Relaxed structures: P63/mmc Li3As(0001) on R-3m Sb2Te3(0001)

1 cell of Li3As(0001) on 1 of Sb2Te3(0001), with [2-1-10] along [1-210]; the film is strained by −1.5% and −1.5% in the plane and +0.2% along its normal. The learned potential PET-MAD placed the film on the substrate, for up to three pairs of terminations. DFT then relaxed up to 6 Å on each side of the interface, with the rest of the substrate held and the rest of the film rigid, and the same atoms of each slab alone.

The interface (6 As, 18 Li, 6 Sb and 9 Te atoms), relaxed in r2SCAN+rVV10:
39
Lattice="4.2821 0 0 -2.141 3.7084 0 0 0 67.2" pbc="T T F"
Te 0.005 0 7.661
Sb 2.145 1.239 9.352
Te 0.002 2.474 11.324
Sb 0 0 13.292
Te 2.141 1.236 14.993
Te 0 2.472 18.022
Sb 0 0 19.723
Te 2.141 1.236 21.697
Sb 0 2.472 23.671
Te 0 0 25.372
Te 2.141 1.236 28.4
Sb 0 2.472 30.102
Te -2.133 3.706 32.083
Sb 2.155 1.227 34.025
Te -0.001 2.476 35.797
Li 2.138 1.261 37.728
As -0.01 0.03 39.029
Li -0.008 2.501 38.97
Li 2.137 1.264 40.299
Li -0.005 0.029 41.645
As 2.138 1.265 42.917
Li -0.003 2.501 42.917
Li -0.003 0.029 44.202
Li 2.138 1.265 45.514
As -0.003 0.029 46.798
Li -0.003 2.501 46.798
Li 2.138 1.265 48.083
Li -0.003 0.029 49.395
As 2.138 1.265 50.679
Li -0.003 2.501 50.679
Li -0.003 0.029 51.964
Li 2.138 1.265 53.275
As -0.003 0.029 54.56
Li -0.003 2.501 54.56
Li 2.135 1.265 55.831
Li -0.005 0.027 57.106
Li -0.003 2.5 58.322
As 2.138 1.264 58.439
Li -0.001 0.029 59.591

The strained slab of P63/mmc Li3As(0001) alone (6 As and 18 Li atoms), relaxed in r2SCAN+rVV10:
24
Lattice="4.2821 0 0 -2.141 3.7084 0 0 0 35.84" pbc="T T F"
Li 2.134 1.267 7.068
As -0.004 0.03 8.218
Li -0.004 2.504 8.336
Li 2.138 1.27 9.552
Li -0.005 0.035 10.827
As 2.135 1.273 12.099
Li -0.005 2.509 12.098
Li -0.005 0.037 13.383
Li 2.135 1.273 14.695
As -0.005 0.037 15.979
Li -0.005 2.509 15.979
Li 2.136 1.273 17.264
Li -0.005 0.037 18.576
As 2.135 1.273 19.86
Li -0.005 2.509 19.86
Li -0.005 0.037 21.145
Li 2.135 1.273 22.456
As -0.005 0.037 23.741
Li -0.005 2.509 23.741
Li 2.132 1.273 25.013
Li -0.008 0.034 26.287
Li -0.006 2.508 27.503
As 2.136 1.272 27.62
Li -0.004 0.036 28.772
